Relaxed structures: P6/mmm ThNi2(0001) on P63/mmc MoTe2(0001)

3 cells of ThNi2(0001) on 4 of MoTe2(0001), with [01-10] along [11-20]; the film is strained by +0.7% and +0.7% in the plane and −0.9% along its normal. The learned potential PET-MAD placed the film on the substrate, for up to three pairs of terminations. DFT then relaxed up to 6 Å on each side of the interface, with the rest of the substrate held and the rest of the film rigid, and the same atoms of each slab alone.

The interface (16 Mo, 24 Ni, 32 Te and 12 Th atoms), relaxed in r2SCAN+rVV10:
84
Lattice="7.0916 0 0 -3.5458 6.1415 0 0 0 53.76" pbc="T T F"
Te 1.768 1.024 7.217
Te 5.314 1.024 7.217
Te -0.005 4.094 7.217
Te 3.541 4.094 7.217
Mo -0.007 2.048 9.006
Mo 3.539 2.048 9.006
Mo -1.78 5.119 9.006
Mo 1.766 5.119 9.006
Te 1.767 1.024 10.8
Te 5.313 1.024 10.8
Te -0.006 4.094 10.8
Te 3.54 4.094 10.8
Te 0 2.047 14.278
Te 3.546 2.047 14.278
Te -1.773 5.118 14.278
Te 1.773 5.118 14.278
Mo 1.773 1.024 16.073
Mo 5.319 1.024 16.073
Mo 0 4.094 16.073
Mo 3.546 4.094 16.073
Te 0 2.047 17.869
Te 3.546 2.047 17.869
Te -1.773 5.118 17.869
Te 1.773 5.118 17.869
Te 1.773 1.024 21.398
Te 5.319 1.024 21.398
Te 0 4.094 21.398
Te 3.546 4.094 21.398
Mo 0 2.047 23.193
Mo 3.546 2.047 23.193
Mo -1.773 5.118 23.193
Mo 1.773 5.118 23.193
Te 1.773 1.024 24.988
Te 5.319 1.024 24.988
Te 0 4.094 24.988
Te 3.546 4.094 24.988
Te 1.77 5.114 28.274
Te -0.043 2.058 28.527
Te 3.578 2.072 28.527
Te -1.768 5.072 28.527
Mo 1.771 1.021 30.226
Mo 5.306 0.769 30.271
Mo 0.218 4.205 30.271
Mo 3.333 4.224 30.271
Te -0.054 2.059 31.999
Te 3.585 2.081 31.995
Te -1.764 5.063 31.996
Te 1.769 5.112 32.334
Ni 1.774 1.021 33.373
Ni -1.762 3.069 33.866
Ni 4.145 0.942 34.175
Ni 0.674 3.121 34.173
Ni 4.073 5.154 34.183
Ni 1.782 5.122 34.829
Th -0.439 1.23 35.709
Th 3.061 2.846 35.709
Th -0.83 5.148 35.708
Ni 1.775 5.12 37.362
Ni 4.176 0.98 37.62
Ni 0.621 3.128 37.623
Ni 4.08 5.11 37.614
Ni 1.776 1.024 37.668
Ni -1.766 3.073 37.66
Th -0.584 1.025 39.441
Th 2.962 3.072 39.441
Th -0.584 5.119 39.441
Ni 1.78 1.025 41.303
Ni 4.144 1.025 41.303
Ni -1.766 3.072 41.303
Ni 0.598 3.072 41.303
Ni -2.948 5.119 41.303
Ni 1.78 5.119 41.303
Th -0.589 1.024 43.088
Th 2.956 3.072 43.088
Th -0.589 5.119 43.088
Ni 1.792 1.026 45.095
Ni 4.155 1.027 45.103
Ni -1.754 3.073 45.095
Ni 0.609 3.074 45.103
Ni -2.936 5.121 45.103
Ni 1.792 5.12 45.095
Th -0.576 1.03 46.625
Th 2.97 3.077 46.625
Th -0.576 5.124 46.625

The strained slab of P6/mmm ThNi2(0001) alone (24 Ni and 12 Th atoms), relaxed in r2SCAN+rVV10:
36
Lattice="7.0916 0 0 -3.5458 6.1415 0 0 0 25.6" pbc="T T F"
Ni 1.77 1.03 6.485
Ni 4.133 1.028 6.485
Ni -1.776 3.077 6.485
Ni 0.587 3.075 6.485
Ni 1.77 5.124 6.485
Ni 4.133 5.122 6.485
Th -0.594 1.031 8.138
Th 2.952 3.078 8.138
Th -0.594 5.125 8.138
Ni 1.772 1.029 10.126
Ni 4.137 1.032 10.125
Ni -1.774 3.076 10.126
Ni 0.591 3.079 10.125
Ni -2.954 5.126 10.125
Ni 1.772 5.123 10.126
Th -0.595 1.032 11.909
Th 2.951 3.079 11.909
Th -0.595 5.126 11.909
Ni 1.769 1.032 13.771
Ni 4.133 1.032 13.771
Ni -1.776 3.079 13.771
Ni 0.587 3.079 13.771
Ni -2.958 5.126 13.771
Ni 1.769 5.126 13.771
Th 6.492 1.031 15.556
Th 2.946 3.078 15.556
Th -0.6 5.126 15.556
Ni 1.781 1.033 17.562
Ni 4.145 1.034 17.571
Ni -1.765 3.08 17.562
Ni 0.599 3.081 17.571
Ni -2.947 5.128 17.571
Ni 1.781 5.127 17.562
Th -0.587 1.036 19.092
Th 2.959 3.084 19.092
Th -0.587 5.131 19.092

The interface (16 Mo, 24 Ni, 32 Te and 12 Th atoms), relaxed in r2SCAN+rVV10:
84
Lattice="7.0916 0 0 -3.5458 6.1415 0 0 0 53.76" pbc="T T F"
Te 1.768 1.024 6.748
Te 5.314 1.024 6.748
Te -0.005 4.094 6.748
Te 3.541 4.094 6.748
Mo -0.007 2.048 8.537
Mo 3.539 2.048 8.537
Mo -1.78 5.119 8.537
Mo 1.766 5.119 8.537
Te 1.767 1.024 10.331
Te 5.313 1.024 10.331
Te -0.006 4.094 10.331
Te 3.54 4.094 10.331
Te 0 2.047 13.809
Te 3.546 2.047 13.809
Te -1.773 5.118 13.809
Te 1.773 5.118 13.809
Mo 1.773 1.024 15.604
Mo 5.319 1.024 15.604
Mo 0 4.094 15.604
Mo 3.546 4.094 15.604
Te 0 2.047 17.4
Te 3.546 2.047 17.4
Te -1.773 5.118 17.4
Te 1.773 5.118 17.4
Te 1.773 1.024 20.929
Te 5.319 1.024 20.929
Te 0 4.094 20.929
Te 3.546 4.094 20.929
Mo 0 2.047 22.724
Mo 3.546 2.047 22.724
Mo -1.773 5.118 22.724
Mo 1.773 5.118 22.724
Te 1.773 1.024 24.519
Te 5.319 1.024 24.519
Te 0 4.094 24.519
Te 3.546 4.094 24.519
Te 1.765 5.114 27.841
Te -0.05 2.09 28.135
Te 3.583 2.067 28.138
Te -1.759 5.059 28.139
Mo 1.74 1.012 29.847
Mo 5.35 0.749 29.857
Mo 0.248 4.23 29.891
Mo 3.321 4.254 29.856
Te 3.588 2.07 31.476
Te -0.026 2.059 31.642
Te -1.773 5.09 31.627
Te 1.81 5.14 31.953
Th 0.064 0.03 34.594
Th 0.022 4.102 34.556
Th 3.582 2.069 34.695
Ni 2.408 0.011 36.184
Ni 4.774 0.012 36.179
Ni -1.138 2.067 36.192
Ni 1.213 2.076 36.187
Ni -2.322 4.121 36.19
Ni 2.395 4.128 36.179
Th 0.054 0.024 38.202
Th 3.595 2.069 38.225
Th 0.053 4.116 38.198
Ni 2.42 0.023 40.058
Ni 4.784 0.023 40.058
Ni -1.125 2.07 40.058
Ni 1.238 2.07 40.058
Ni -2.307 4.117 40.058
Ni 2.42 4.117 40.058
Th 0.057 0.023 41.92
Th 3.602 2.07 41.92
Th 0.056 4.117 41.92
Ni 2.422 0.018 43.708
Ni 4.786 0.019 43.711
Ni -1.124 2.066 43.708
Ni 1.24 2.067 43.711
Ni -2.305 4.114 43.711
Ni 2.422 4.113 43.708
Th 0.063 0.025 45.658
Th 3.609 2.072 45.658
Th 0.063 4.119 45.658
Ni 2.428 0.02 47.325
Ni 4.792 0.019 47.324
Ni -1.118 2.067 47.325
Ni 1.246 2.067 47.324
Ni -2.3 4.114 47.324
Ni 2.428 4.115 47.325

The strained slab of P6/mmm ThNi2(0001) alone (24 Ni and 12 Th atoms), relaxed in r2SCAN+rVV10:
36
Lattice="7.0916 0 0 -3.5458 6.1415 0 0 0 25.6" pbc="T T F"
Th 0.079 0.041 6.467
Th 3.625 2.088 6.467
Th 0.079 4.135 6.467
Ni 2.442 0.041 7.973
Ni 4.806 0.04 7.973
Ni -1.103 2.088 7.973
Ni 1.26 2.087 7.973
Ni -2.286 4.134 7.973
Ni 2.442 4.135 7.973
Th 0.076 0.039 9.986
Th 3.622 2.086 9.986
Th 0.076 4.133 9.986
Ni 2.441 0.039 11.827
Ni 4.805 0.039 11.827
Ni -1.105 2.087 11.827
Ni 1.259 2.087 11.827
Ni -2.287 4.134 11.827
Ni 2.441 4.134 11.827
Th 0.077 0.039 13.689
Th 3.623 2.087 13.689
Th 0.077 4.134 13.689
Ni 2.443 0.035 15.477
Ni 4.807 0.036 15.48
Ni -1.103 2.082 15.477
Ni 1.261 2.083 15.48
Ni -2.285 4.13 15.48
Ni 2.443 4.13 15.477
Th 0.083 0.041 17.427
Th 3.629 2.088 17.427
Th 0.083 4.136 17.427
Ni 2.448 0.037 19.094
Ni 4.812 0.036 19.093
Ni -1.098 2.084 19.094
Ni 1.266 2.083 19.093
Ni -2.279 4.13 19.093
Ni 2.448 4.131 19.094
